Relaxed surfaces of Ta4GePb2O13 (P1)

Miller indices refer to the conventional cell with roughly a = 7.5 Å, b = 7.5 Å, c = 7.5 Å, alpha = 59.5°, beta = 59.8°, gamma = 59.5°. A slab's termination, or an adsorbate's site, needn't be the most stable one. Unless it was free, the lattice is the bulk crystal's, which may come from another functional.

A (111) slab (2 Ge, 26 O, 4 Pb and 8 Ta atoms), relaxed in r2SCAN with the first 17 atoms held:
40
Lattice="7.4591 0 0 -3.6836 6.4738 0 0 0 25.7713" pbc="T T F"
O 0.026 2.742 11.248
O -1.332 5.116 11.343
O 1.417 5.111 11.282
Ta -1.838 3.294 11.52
Ta 1.878 3.214 11.557
Ta 0.058 6.456 11.569
O 3.768 3.772 12.03
O 2.362 1.369 12.075
O 5.1 1.39 12.193
O -1.357 3.373 13.598
O 1.501 3.505 13.58
O -0.002 5.924 13.578
Ge 5.519 1.46 14.119
Pb 3.711 4.392 14.396
Pb 2 1.105 14.485
O 3.933 2.191 14.748
Ta 0.066 4.324 14.664
O 3.631 3.786 7.487
O 2.342 1.181 7.578
O 5.336 1.345 7.622
Ge -1.707 6.022 8.343
Pb -0.173 2.245 8.402
Ta 3.805 2.183 8.357
Pb 2.225 5.323 8.492
O 0.294 0.084 8.866
O 3.67 0.536 9.792
O 5.172 2.89 9.768
O 2.419 2.99 9.775
O 0.064 2.689 15.908
O -1.384 5.121 15.868
O 1.473 5.099 15.885
Ta 0.027 2.224 17.71
Ta -1.764 5.348 17.692
Ta 1.847 5.37 17.7
O 1.353 0.761 17.802
O 3.782 4.931 17.783
O 6.17 0.757 17.89
O 0.046 5.865 18.235
O -1.297 3.55 18.27
O 1.373 3.552 18.256

A (001) slab (2 Ge, 26 O, 4 Pb and 8 Ta atoms), relaxed in r2SCAN with the first 15 atoms held:
40
Lattice="7.4591 0 0 -3.698 6.4987 0 0 0 28.188" pbc="T T F"
Ta 1.801 1.069 11.67
Ta -0.011 4.368 11.657
O -0.051 0.62 12.013
O 1.424 3.073 12.069
O -1.434 3.046 12.199
O 2.284 0.943 13.583
O 5.023 1.061 13.602
O 0.014 4.996 13.555
O 3.856 3.737 13.697
Ge 5.442 2.901 14.177
Pb 1.923 3.127 14.633
Ta 3.664 0.004 14.722
O 3.604 1.722 15.892
O -1.424 5.844 15.91
O 1.325 5.784 15.894
O 0.021 2.229 7.215
Ta -0.017 2.225 8.94
O 5.921 1.394 9.745
O 1.464 1.396 9.763
O -0.05 3.936 9.788
O 3.702 1.715 11.341
O -1.414 5.725 11.412
O 1.423 5.704 11.403
Pb 3.703 4.178 11.473
Ta 5.515 1.034 11.582
O 3.664 6.103 17.445
O 2.328 3.572 17.532
Ta 3.672 2.172 17.633
O 5.003 3.58 17.687
Pb -0.116 2.014 17.751
Ta -1.929 5.411 17.774
Ta 1.819 5.398 17.841
O -0.063 4.938 18.03
O 2.247 1.033 18.3
O 5.046 0.999 18.366
O 2.12 5.317 19.694
O -2.203 5.564 19.684
O 0.085 1.487 19.94
Ge 1.764 0.751 20.29
Pb 5.618 0.672 20.715

A (100) slab (2 Ge, 26 O, 4 Pb and 8 Ta atoms), relaxed in r2SCAN with the first 17 atoms held:
40
Lattice="7.4484 0 0 3.7087 6.4926 0 0 0 27.5507" pbc="T T F"
O 3.815 2.56 11.581
O 5.047 5.072 11.645
O 9.76 4.981 11.67
O 2.312 0.746 13.157
O 5.078 0.711 13.232
O 7.396 4.738 13.193
Ta 3.692 2.118 13.544
Ta 5.552 5.389 13.487
Ta 9.283 5.385 13.511
Pb 7.446 2.316 13.569
O 2.267 3.384 13.877
O 3.676 5.827 13.903
O 5.113 3.419 13.981
O 3.749 1.528 15.432
O 8.732 5.416 15.489
O 6.002 5.576 15.454
O 7.458 2.8 15.749
Pb 8.82 5.409 8.439
O 3.447 5.887 9.163
O 5.013 3.378 9.423
O 2.169 3.472 9.49
O 4.309 0.676 9.624
Pb 2.19 1.311 10.209
Ta 3.687 4.448 10.318
Ge 5.47 1.907 10.424
Ge 8.941 3.644 16.394
Pb 5.409 3.394 16.499
Ta 7.354 6.471 16.475
O 5.14 0.746 17.677
O 7.517 4.68 17.695
O 2.308 0.663 17.769
Ta 5.551 0.942 19.477
O 6.129 2.831 19.495
Ta 7.51 4.264 19.547
Ta 1.932 0.897 19.574
O 7.468 0.53 19.753
O 8.782 2.805 19.762
O 8.819 5.599 20.025
O 3.762 1.41 20.097
O 6.15 5.573 20.1

A (010) slab (2 Ge, 26 O, 4 Pb and 8 Ta atoms), relaxed in r2SCAN with the first 14 atoms held:
40
Lattice="7.4926 0 0 3.732 6.4989 0 0 0 27.0505" pbc="T T F"
O 7.192 1.946 11.32
Ge 8.721 3.313 11.58
Ta 3.757 0.026 11.682
Ta 5.54 3.254 11.656
Ta 3.754 6.486 11.673
O 7.186 4.507 11.912
O 1.932 0.449 12.037
O 4.293 4.627 12.078
O 4.293 0.269 13.523
O 5.631 2.668 13.527
O 7.097 0.209 13.591
Ta 5.608 1.135 14.709
Pb 3.489 4.453 14.7
Pb 1.724 1.093 14.837
O 5.024 6.211 7.326
O 7.227 4.448 7.765
Pb 7.267 2.338 8.567
Ta 5.808 5.427 8.696
Pb 9.183 5.382 8.723
O 5.542 3.663 9.709
O 7.164 6.41 9.666
O 8.85 3.429 9.767
O 4.305 6.115 9.888
O 9.409 5.97 11.222
O 4.321 1.846 11.348
O 4.125 1.873 15.844
O 9.202 5.803 15.792
O 6.991 1.696 15.858
O 4.964 5.622 15.884
O 1.898 1.604 17.575
O 3.289 4.033 17.602
Ta 9.198 5.442 17.602
Ta 3.786 2.081 17.658
O 8.064 3.97 17.796
Ge 4.928 5.447 17.767
O 7.047 0.044 18.115
O 4.246 0.255 18.202
Ta 7.48 2.12 18.216
O 5.533 2.571 18.224
O 7.824 2.11 19.9
